Relaxed structures from a DFT study of V on Al's site at the 1/2⟨110⟩ edge dislocation in Al (Fm-3m)

They can include metastable forms and reference structures, such as a clean host or a free molecule. Learned potentials proposed many of the starting structures, and made any amorphous part.

The defect in the perfect supercell (Al287V), relaxed in PBEsol with the first 48 atoms held:
288
Lattice="22.7141 0 0 11.357 20.8642 0 0 0 9.8355" pbc="T T T"
Al 5.679 6.955 0
Al 8.518 6.955 0
Al 11.357 6.955 0
Al 14.196 6.955 0
Al 9.937 2.318 0.82
Al 18.455 9.273 0.82
Al 21.294 9.273 0.82
Al 24.134 9.273 0.82
Al 21.294 16.228 0.82
Al 8.518 4.637 1.639
Al 11.357 4.637 1.639
Al 19.875 11.591 1.639
Al 22.714 11.591 1.639
Al 9.937 0 2.459
Al 7.098 6.955 2.459
Al 9.937 6.955 2.459
Al 12.777 6.955 2.459
Al 21.294 13.91 2.459
Al 17.036 9.273 3.279
Al 19.875 9.273 3.279
Al 22.714 9.273 3.279
Al 25.553 9.273 3.279
Al 9.937 4.637 4.098
Al 21.294 11.591 4.098
Al 5.679 6.955 4.918
Al 8.518 6.955 4.918
Al 11.357 6.955 4.918
Al 14.196 6.955 4.918
Al 9.937 2.318 5.737
Al 18.455 9.273 5.737
Al 21.294 9.273 5.737
Al 24.134 9.273 5.737
Al 21.294 16.228 5.737
Al 8.518 4.637 6.557
Al 11.357 4.637 6.557
Al 19.875 11.591 6.557
Al 22.714 11.591 6.557
Al 9.937 0 7.377
Al 7.098 6.955 7.377
Al 9.937 6.955 7.377
Al 12.777 6.955 7.377
Al 21.294 13.91 7.377
Al 17.036 9.273 8.196
Al 19.875 9.273 8.196
Al 22.714 9.273 8.196
Al 25.553 9.273 8.196
Al 9.937 4.637 9.016
Al 21.294 11.591 9.016
Al 11.359 0.001 0.003
Al 14.199 -0.001 0.003
Al 17.039 6.952 0.003
Al 19.88 6.951 0.003
Al 22.712 6.951 0.001
Al 25.55 6.952 -0.001
Al 14.205 13.905 -0.001
Al 25.553 13.912 -0.001
Al 28.384 13.904 0.001
Al 19.871 20.862 0.001
Al 1.411 2.304 0.822
Al 4.253 2.312 0.819
Al 7.095 2.315 0.821
Al 12.777 2.316 0.822
Al 15.621 2.311 0.824
Al 18.464 2.308 0.822
Al 21.297 2.282 0.829
Al 7.099 9.273 0.823
Al 9.936 9.278 0.817
Al 12.774 9.273 0.82
Al 15.615 9.273 0.82
Al 26.974 9.273 0.819
Al 12.802 16.213 0.829
Al 15.621 16.225 0.824
Al 18.454 16.234 0.817
Al 24.136 16.234 0.82
Al 26.965 16.222 0.825
Al 29.788 16.209 0.828
Al 9.938 16.286 0.772
Al 2.833 4.628 1.64
Al 5.676 4.633 1.639
Al 14.198 4.633 1.638
Al 17.042 4.629 1.641
Al 19.881 4.628 1.643
Al 22.71 4.627 1.643
Al 8.52 11.596 1.63
Al 11.354 11.597 1.631
Al 14.194 11.59 1.639
Al 17.036 11.59 1.64
Al 25.554 11.59 1.64
Al 28.393 11.589 1.639
Al 11.322 18.548 1.58
Al 14.165 18.531 1.629
Al 17.025 18.545 1.636
Al 19.868 18.547 1.639
Al 22.717 18.547 1.641
Al 25.562 18.549 1.642
Al 28.42 18.535 1.632
Al 31.267 18.549 1.589
Al 9.937 13.914 2.439
Al 15.592 20.851 2.446
Al 26.995 20.855 2.45
Al 12.782 0.001 2.461
Al 21.297 0.011 2.516
Al 4.258 6.953 2.461
Al 15.618 6.953 2.461
Al 18.459 6.952 2.463
Al 21.294 6.953 2.461
Al 24.132 6.951 2.46
Al 12.78 13.903 2.459
Al 15.62 13.903 2.46
Al 18.458 13.911 2.458
Al 24.131 13.912 2.459
Al 26.967 13.905 2.463
Al 29.805 13.902 2.459
Al 12.743 20.85 2.451
Al 18.448 20.861 2.458
Al 29.846 20.855 2.455
Al 11.358 16.233 3.233
Al 31.23 16.231 3.237
Al 2.836 2.313 3.276
Al 5.675 2.314 3.277
Al 8.518 2.314 3.28
Al 11.355 2.316 3.277
Al 14.195 2.313 3.278
Al 17.039 2.314 3.276
Al 19.878 2.318 3.295
Al 22.713 2.321 3.297
Al 5.679 9.273 3.277
Al 8.518 9.277 3.278
Al 11.355 9.277 3.277
Al 14.195 9.272 3.278
Al 14.2 16.225 3.288
Al 17.032 16.228 3.279
Al 19.875 16.23 3.276
Al 22.713 16.227 3.279
Al 25.556 16.228 3.281
Al 28.388 16.225 3.293
Al 4.256 4.636 4.097
Al 7.096 4.632 4.098
Al 12.778 4.633 4.097
Al 15.619 4.637 4.097
Al 18.461 4.635 4.099
Al 21.296 4.629 4.106
Al 24.132 4.637 4.1
Al 7.1 11.591 4.097
Al 9.936 11.599 4.09
Al 12.771 11.593 4.097
Al 15.613 11.591 4.099
Al 18.454 11.595 4.099
Al 24.136 11.596 4.098
Al 26.976 11.592 4.099
Al 12.766 18.545 4.094
Al 15.608 18.543 4.095
Al 18.453 18.547 4.097
Al 21.294 18.546 4.098
Al 24.135 18.545 4.099
Al 26.98 18.549 4.101
Al 29.822 18.548 4.103
Al 32.651 18.546 4.098
Al 2.843 0.004 4.903
Al 5.675 0 4.915
Al 8.518 0.001 4.918
Al 14.199 0 4.918
Al 17.031 0.003 4.908
Al 17.037 6.956 4.918
Al 19.877 6.951 4.92
Al 22.714 6.952 4.918
Al 25.553 6.955 4.92
Al 8.519 13.907 4.899
Al 11.354 13.91 4.901
Al 14.192 13.914 4.92
Al 17.036 13.915 4.918
Al 19.876 13.912 4.919
Al 22.713 13.914 4.917
Al 25.557 13.914 4.919
Al 28.396 13.915 4.921
Al 22.713 20.862 4.92
Al 11.359 20.861 4.959
Al 31.231 20.859 4.964
Al 1.427 2.326 5.737
Al 4.264 2.323 5.734
Al 7.1 2.316 5.737
Al 12.773 2.317 5.738
Al 15.611 2.325 5.736
Al 18.451 2.325 5.737
Al 7.1 9.277 5.737
Al 9.937 9.275 5.736
Al 12.773 9.276 5.734
Al 15.614 9.275 5.736
Al 26.974 9.275 5.736
Al 9.934 16.217 5.681
Al 12.742 16.238 5.742
Al 15.593 16.237 5.747
Al 18.449 16.227 5.735
Al 24.14 16.231 5.739
Al 29.845 16.242 5.745
Al 21.295 2.315 5.757
Al 26.996 16.241 5.75
Al 2.838 4.639 6.557
Al 5.678 4.638 6.557
Al 14.196 4.638 6.556
Al 17.037 4.638 6.557
Al 19.877 4.631 6.565
Al 22.712 4.632 6.567
Al 8.522 11.601 6.553
Al 11.351 11.6 6.553
Al 14.19 11.599 6.555
Al 17.033 11.595 6.558
Al 25.556 11.595 6.557
Al 28.398 11.6 6.556
Al 11.321 18.543 6.608
Al 17.026 18.543 6.554
Al 19.871 18.545 6.556
Al 22.72 18.546 6.557
Al 25.563 18.547 6.56
Al 31.266 18.544 6.617
Al 14.168 18.558 6.564
Al 28.423 18.561 6.567
Al 1.444 0.019 7.368
Al 4.266 0.006 7.371
Al 15.61 0.003 7.373
Al 18.43 0.015 7.367
Al 21.295 6.95 7.379
Al 4.258 6.955 7.377
Al 15.616 6.955 7.376
Al 18.458 6.955 7.376
Al 24.133 6.955 7.374
Al 9.935 13.946 7.367
Al 12.768 13.92 7.374
Al 15.61 13.917 7.372
Al 18.454 13.912 7.374
Al 24.136 13.913 7.376
Al 26.978 13.916 7.377
Al 29.82 13.924 7.374
Al 32.65 20.806 7.425
Al 18.452 20.859 7.377
Al 24.134 20.858 7.38
Al 2.847 2.324 8.196
Al 5.678 2.316 8.197
Al 8.516 2.318 8.198
Al 11.356 2.316 8.198
Al 14.197 2.318 8.201
Al 17.026 2.323 8.197
Al 19.875 2.285 8.201
Al 22.714 2.286 8.2
Al 5.682 9.276 8.197
Al 8.52 9.278 8.196
Al 11.352 9.277 8.194
Al 14.193 9.277 8.194
Al 14.17 16.238 8.203
Al 17.032 16.229 8.193
Al 19.872 16.227 8.193
Al 22.717 16.23 8.196
Al 25.558 16.231 8.198
Al 28.42 16.241 8.205
Al 11.32 16.283 8.205
Al 31.272 16.289 8.205
Al 4.258 4.636 9.019
Al 7.097 4.636 9.017
Al 12.777 4.635 9.017
Al 15.617 4.637 9.019
Al 18.46 4.629 9.019
Al 21.294 4.608 9.023
Al 24.128 4.628 9.016
Al 7.103 11.601 9.015
Al 9.937 11.62 9.008
Al 12.771 11.599 9.013
Al 15.615 11.591 9.013
Al 18.454 11.592 9.015
Al 24.134 11.591 9.015
Al 26.974 11.592 9.013
Al 12.706 18.545 9.019
Al 15.604 18.546 9.015
Al 18.448 18.546 9.014
Al 21.294 18.546 9.016
Al 24.14 18.547 9.018
Al 26.984 18.546 9.017
Al 29.882 18.547 9.013
V 32.651 18.546 9.016
Al 8.518 13.942 9.831
Al 11.357 13.943 9.831
Al 17.034 13.91 9.831
Al 19.875 13.912 9.834
Al 22.716 13.91 9.834
Al 31.269 20.809 9.827
Al 34.031 20.803 9.826
Al 14.169 20.851 9.826
Al 17.03 20.861 9.834
Al 28.418 20.854 9.829
